Relaxed structures: SrMgC2O6

Biaxial strain was applied to SrMgC2O6 in the (0001) plane. Positive strain is tensile. Indices refer to the conventional cell of the ordered crystal (R-3). The atoms and the rest of the lattice relaxed, so that the only stress is the imposed one.

SrMgC2O6 (R-3), relaxed in r2SCAN+D3(BJ):
{"group": "R-3", "cell": {"a": 4.903, "c": 16.333}, "sites": [["C", "6c", 0, 0, 0.2399], ["Mg", "3b", 0, 0, 0.5], ["O", "18f", 0.0463, 0.6054, 0.9082], ["Sr", "3a", 0, 0, 0]]}

SrMgC2O6 (R-3), -2% biaxial strain in the (0001) plane, relaxed in r2SCAN:
{"group": "R-3", "cell": {"a": 4.814, "c": 16.872}, "sites": [["C", "6c", 0, 0, 0.2391], ["Mg", "3b", 0, 0, 0.5], ["O", "18f", 0.0437, 0.6112, 0.9074], ["Sr", "3a", 0, 0, 0]]}

SrMgC2O6 (R-3), -2% biaxial strain in the (0001) plane, relaxed in PBEsol:
{"group": "R-3", "cell": {"a": 4.811, "c": 16.845}, "sites": [["C", "6c", 0, 0, 0.2393], ["Mg", "3b", 0, 0, 0.5], ["O", "18f", 0.044, 0.6153, 0.9075], ["Sr", "3a", 0, 0, 0]]}

SrMgC2O6 (R-3), -2% biaxial strain in the (0001) plane, relaxed in r2SCAN+D3(BJ):
{"group": "R-3", "cell": {"a": 4.805, "c": 16.761}, "sites": [["C", "6c", 0, 0, 0.2392], ["Mg", "3b", 0, 0, 0.5], ["O", "18f", 0.0432, 0.4326, 0.9075], ["Sr", "3a", 0, 0, 0]]}

SrMgC2O6 (R-3), -1% biaxial strain in the (0001) plane, relaxed in r2SCAN:
{"group": "R-3", "cell": {"a": 4.863, "c": 16.656}, "sites": [["C", "6c", 0, 0, 0.2395], ["Mg", "3b", 0, 0, 0.5], ["O", "18f", 0.0452, 0.6083, 0.9077], ["Sr", "3a", 0, 0, 0]]}

SrMgC2O6 (R-3), -1% biaxial strain in the (0001) plane, relaxed in PBEsol:
{"group": "R-3", "cell": {"a": 4.86, "c": 16.628}, "sites": [["C", "6c", 0, 0, 0.2396], ["Mg", "3b", 0, 0, 0.5], ["O", "18f", 0.0456, 0.6126, 0.9079], ["Sr", "3a", 0, 0, 0]]}

SrMgC2O6 (R-3), -1% biaxial strain in the (0001) plane, relaxed in r2SCAN+D3(BJ):
{"group": "R-3", "cell": {"a": 4.854, "c": 16.541}, "sites": [["C", "6c", 0, 0, 0.2396], ["Mg", "3b", 0, 0, 0.5], ["O", "18f", 0.0446, 0.6076, 0.9079], ["Sr", "3a", 0, 0, 0]]}

SrMgC2O6 (R-3), +1% biaxial strain in the (0001) plane, relaxed in r2SCAN:
{"group": "R-3", "cell": {"a": 4.962, "c": 16.258}, "sites": [["C", "6c", 0, 0, 0.24], ["Mg", "3b", 0, 0, 0.5], ["O", "18f", 0.0487, 0.6045, 0.9082], ["Sr", "3a", 0, 0, 0]]}

SrMgC2O6 (R-3), +1% biaxial strain in the (0001) plane, relaxed in PBEsol:
{"group": "R-3", "cell": {"a": 4.958, "c": 16.225}, "sites": [["C", "6c", 0, 0, 0.2401], ["Mg", "3b", 0, 0, 0.5], ["O", "18f", 0.0492, 0.4401, 0.9083], ["Sr", "3a", 0, 0, 0]]}

SrMgC2O6 (R-3), +1% biaxial strain in the (0001) plane, relaxed in r2SCAN+D3(BJ):
{"group": "R-3", "cell": {"a": 4.952, "c": 16.138}, "sites": [["C", "6c", 0, 0, 0.2401], ["Mg", "3b", 0, 0, 0.5], ["O", "18f", 0.0482, 0.4443, 0.9084], ["Sr", "3a", 0, 0, 0]]}

SrMgC2O6 (R-3), +2% biaxial strain in the (0001) plane, relaxed in r2SCAN:
{"group": "R-3", "cell": {"a": 5.011, "c": 16.076}, "sites": [["C", "6c", 0, 0, 0.2401], ["Mg", "3b", 0, 0, 0.5], ["O", "18f", 0.0507, 0.6035, 0.9083], ["Sr", "3a", 0, 0, 0]]}

SrMgC2O6 (R-3), +2% biaxial strain in the (0001) plane, relaxed in PBEsol:
{"group": "R-3", "cell": {"a": 5.007, "c": 16.037}, "sites": [["C", "6c", 0, 0, 0.2403], ["Mg", "3b", 0, 0, 0.5], ["O", "18f", 0.0512, 0.443, 0.9084], ["Sr", "3a", 0, 0, 0]]}

SrMgC2O6 (R-3), +2% biaxial strain in the (0001) plane, relaxed in r2SCAN+D3(BJ):
{"group": "R-3", "cell": {"a": 5.001, "c": 15.954}, "sites": [["C", "6c", 0, 0, 0.2403], ["Mg", "3b", 0, 0, 0.5], ["O", "18f", 0.0502, 0.4473, 0.9085], ["Sr", "3a", 0, 0, 0]]}

SrMgC2O6 (R-3), +2% biaxial strain in the (0001) plane, other dimensions held, relaxed in r2SCAN:
{"group": "R-3", "cell": {"a": 5.011, "c": 16.451}, "sites": [["C", "6c", 0, 0, 0.2396], ["Mg", "3b", 0, 0, 0.5], ["O", "18f", 0.051, 0.6053, 0.9078], ["Sr", "3a", 0, 0, 0]]}

SrMgC2O6 (R-3), +2% biaxial strain in the (0001) plane, other dimensions held, relaxed in PBEsol:
{"group": "R-3", "cell": {"a": 5.007, "c": 16.421}, "sites": [["C", "6c", 0, 0, 0.2398], ["Mg", "3b", 0, 0, 0.5], ["O", "18f", 0.0515, 0.4416, 0.908], ["Sr", "3a", 0, 0, 0]]}

SrMgC2O6 (R-3), +2% biaxial strain in the (0001) plane, other dimensions held, relaxed in r2SCAN+D3(BJ):
{"group": "R-3", "cell": {"a": 5.001, "c": 16.334}, "sites": [["C", "6c", 0, 0, 0.2398], ["Mg", "3b", 0, 0, 0.5], ["O", "18f", 0.0505, 0.4458, 0.908], ["Sr", "3a", 0, 0, 0]]}
